Relaxed structures: Ba2SiSSe3

One point defect at a time was put into Ba2SiSSe3: Se vacancy (site 2 of 2); Ba vacancy (11-fold site). The perfect cell has 28 atoms. Its lattice was held, and the atoms relaxed.

Ba2SiSSe3 (P21/m), relaxed in r2SCAN:
{"group": "P2_1/m", "cell": {"a": 6.911, "b": 7.075, "c": 9.151, "beta": 109.22}, "sites": [["Ba", "2e", 0.2076, 0.25, 0.4193], ["Ba", "2e", 0.2838, 0.25, 0.957], ["S", "2e", 0.1382, 0.75, 0.9641], ["Se", "2e", 0.0942, 0.75, 0.3608], ["Se", "4f", 0.4925, 0.5029, 0.7284], ["Si", "2e", 0.2952, 0.75, 0.2062]]}

Ba2SiSSe3 (P21/m), relaxed in r2SCAN+SOC:
{"group": "P2_1/m", "cell": {"a": 6.918, "b": 7.073, "c": 9.147, "beta": 109.17}, "sites": [["Ba", "2e", 0.2081, 0.25, 0.4196], ["Ba", "2e", 0.2834, 0.25, 0.9568], ["S", "2e", 0.1379, 0.75, 0.964], ["Se", "2e", 0.0943, 0.75, 0.361], ["Se", "4f", 0.4928, 0.5029, 0.7286], ["Si", "2e", 0.2949, 0.75, 0.206]]}

A neutral Se vacancy (site 2 of 2) in Ba2SiSSe3 (P21/m), 28-atom cell, relaxed in r2SCAN:
27
Lattice="-3.952 0 -8.617 6.911 7.0746 -0.0426 6.911 -7.0746 -0.0426" pbc="T T T"
Ba 7.755 -1.646 -8.374
S 1.938 -5.262 -8.298
Ba 0.924 -1.922 -8.285
S 1.897 1.643 -8.326
Si 4.399 5.243 -6.923
Si 4.403 -1.808 -6.832
Se -1.266 -0.01 -6.381
Se 5.66 -3.598 -6.27
Se 5.661 -0.009 -6.269
Se 5.682 3.494 -6.277
Se 9.445 -1.792 -5.639
Se 2.535 -1.836 -5.505
Ba 3.016 -5.391 -5.229
Ba 3.133 1.755 -5.004
Ba 6.629 5.494 -3.671
Ba 6.772 -1.867 -3.626
Se 7.363 1.692 -3.131
Se 0.455 1.854 -3.13
Se 4.222 -0.117 -2.367
Se 11.1 0.315 -2.441
Se 4.267 3.522 -2.346
Si 5.44 -4.837 -1.81
Si 5.512 1.686 -1.8
Ba 8.962 1.738 -0.367
Ba 2.102 1.801 -0.409
S 7.987 5.133 -0.397
S 8.032 -1.791 -0.321

A neutral Se vacancy (site 2 of 2) in Ba2SiSSe3 (P21/m), 28-atom cell, relaxed in PBEsol:
27
Lattice="-3.834 0 -8.4783 6.764 6.9459 -0.069 6.764 -6.9459 -0.069" pbc="T T T"
Ba 7.623 -1.64 -8.28
S 1.912 -5.158 -8.166
Ba 0.928 -1.891 -8.173
S 1.867 1.638 -8.191
Si 4.354 -1.773 -6.751
Si 4.357 5.149 -6.823
Se -1.16 0.024 -6.252
Se 5.612 -3.566 -6.199
Se 5.612 0.022 -6.179
Se 5.63 3.394 -6.177
Se 9.263 -1.755 -5.559
Se 2.498 -1.805 -5.411
Ba 2.98 -5.285 -5.171
Ba 3.065 1.717 -4.975
Ba 6.652 -1.827 -3.583
Ba 6.514 5.369 -3.619
Se 7.222 1.697 -3.146
Se 0.446 1.81 -3.119
Se 10.837 0.262 -2.459
Se 4.1 -0.143 -2.378
Se 4.114 3.494 -2.362
Si 5.302 -4.742 -1.822
Si 5.374 1.67 -1.813
S 7.865 -1.744 -0.384
Ba 2.05 1.749 -0.416
Ba 8.776 1.708 -0.394
S 7.842 5.045 -0.446

A neutral Se vacancy (site 2 of 2) in Ba2SiSSe3 (P21/m), 28-atom cell, relaxed in r2SCAN+SOC:
27
Lattice="-3.9615 0 -8.6182 6.9177 7.0734 -0.0381 6.9177 -7.0734 -0.0381" pbc="T T T"
Ba 7.76 -1.645 -8.366
S 1.937 -5.262 -8.293
Ba 0.922 -1.921 -8.281
S 1.895 1.643 -8.322
Si 4.398 5.242 -6.921
Si 4.402 -1.807 -6.829
Se -1.273 -0.01 -6.383
Se 5.659 -3.598 -6.267
Se 5.661 -0.01 -6.266
Se 5.681 3.494 -6.275
Se 9.45 -1.791 -5.63
Se 2.534 -1.835 -5.501
Ba 3.017 -5.391 -5.225
Ba 3.136 1.755 -4.998
Ba 6.63 5.493 -3.669
Ba 6.773 -1.868 -3.623
Se 7.367 1.691 -3.128
Se 0.455 1.853 -3.131
Se 4.226 -0.117 -2.361
Se 11.111 0.318 -2.431
Se 4.271 3.521 -2.341
Si 5.447 -4.835 -1.803
Si 5.517 1.685 -1.795
Ba 8.967 1.738 -0.363
Ba 2.102 1.801 -0.409
S 7.993 5.132 -0.394
S 8.039 -1.791 -0.317

A neutral Ba vacancy (11-fold site) in Ba2SiSSe3 (P21/m), 28-atom cell, relaxed in r2SCAN:
27
Lattice="-3.952 0 -8.617 6.911 7.0746 -0.0426 6.911 -7.0746 -0.0426" pbc="T T T"
Ba 7.667 -1.635 -8.381
S 1.962 -5.306 -8.344
Ba 0.756 -1.902 -8.339
S 1.583 1.769 -8.278
Si 4.325 -1.807 -6.909
Si 4.325 5.344 -6.909
Se 5.622 0 -6.376
Se 5.622 3.537 -6.376
Se 5.708 -3.494 -6.211
Se -1.203 -0.043 -6.169
Se 2.464 -1.793 -5.604
Se 9.375 -1.745 -5.646
Ba 3.045 1.769 -5.292
Ba 3.073 -5.306 -5.053
Ba 6.891 -1.675 -3.528
Ba 6.891 5.213 -3.528
Se 0.517 1.769 -3.077
Se 7.535 1.769 -2.844
Se 4.246 -3.545 -2.458
Se 4.237 0.018 -2.488
Se 11.157 0.007 -2.501
Se 4.237 3.52 -2.488
Si 5.555 -5.306 -1.807
Si 5.571 1.769 -1.757
S 7.919 -2.033 -0.351
S 7.919 5.57 -0.351
Ba 2.182 1.769 -0.342

A neutral Ba vacancy (11-fold site) in Ba2SiSSe3 (P21/m), 28-atom cell, relaxed in PBEsol:
27
Lattice="-3.834 0 -8.4783 6.764 6.9459 -0.069 6.764 -6.9459 -0.069" pbc="T T T"
Ba 7.529 -1.611 -8.302
S 1.923 -5.209 -8.211
Ba 0.766 -1.862 -8.233
S 1.543 1.736 -8.145
Si 4.286 -1.768 -6.81
Si 4.286 5.241 -6.81
Se 5.589 0.04 -6.267
Se 5.589 3.433 -6.267
Se 5.665 -3.462 -6.109
Se -1.099 -0.011 -6.04
Se 9.186 -1.727 -5.583
Se 2.422 -1.746 -5.514
Ba 2.983 1.736 -5.24
Ba 2.988 -5.209 -5.053
Ba 6.777 -1.634 -3.479
Ba 6.777 5.107 -3.479
Se 0.519 1.736 -3.058
Se 7.443 1.736 -2.808
Se 10.871 -0.036 -2.553
Se 4.107 -3.437 -2.484
Se 4.106 -0.009 -2.503
Se 4.106 3.482 -2.503
Si 5.407 -5.209 -1.822
Si 5.457 1.736 -1.77
S 7.772 -2.009 -0.396
S 7.772 5.482 -0.396
Ba 2.133 1.736 -0.339

A neutral Ba vacancy (11-fold site) in Ba2SiSSe3 (P21/m), 28-atom cell, relaxed in r2SCAN+SOC:
27
Lattice="-3.9615 0 -8.6182 6.9177 7.0734 -0.0381 6.9177 -7.0734 -0.0381" pbc="T T T"
Ba 7.674 -1.636 -8.373
S 1.954 -5.305 -8.339
Ba 0.757 -1.9 -8.335
S 1.58 1.768 -8.273
Si 4.327 -1.807 -6.908
Si 4.327 5.344 -6.908
Se 5.624 -0.001 -6.373
Se 5.624 3.538 -6.373
Se 5.708 -3.498 -6.21
Se -1.21 -0.039 -6.171
Se 2.467 -1.792 -5.599
Se 9.384 -1.745 -5.637
Ba 3.051 1.768 -5.284
Ba 3.078 -5.305 -5.043
Ba 6.889 -1.678 -3.531
Ba 6.889 5.215 -3.531
Se 0.512 1.768 -3.077
Se 7.53 1.768 -2.849
Se 4.254 -3.541 -2.454
Se 4.238 0.017 -2.48
Se 11.171 0.004 -2.492
Se 4.238 3.52 -2.48
Si 5.555 -5.305 -1.8
Si 5.568 1.768 -1.751
S 7.929 -2.034 -0.347
Ba 2.176 1.768 -0.339
S 7.929 5.571 -0.347
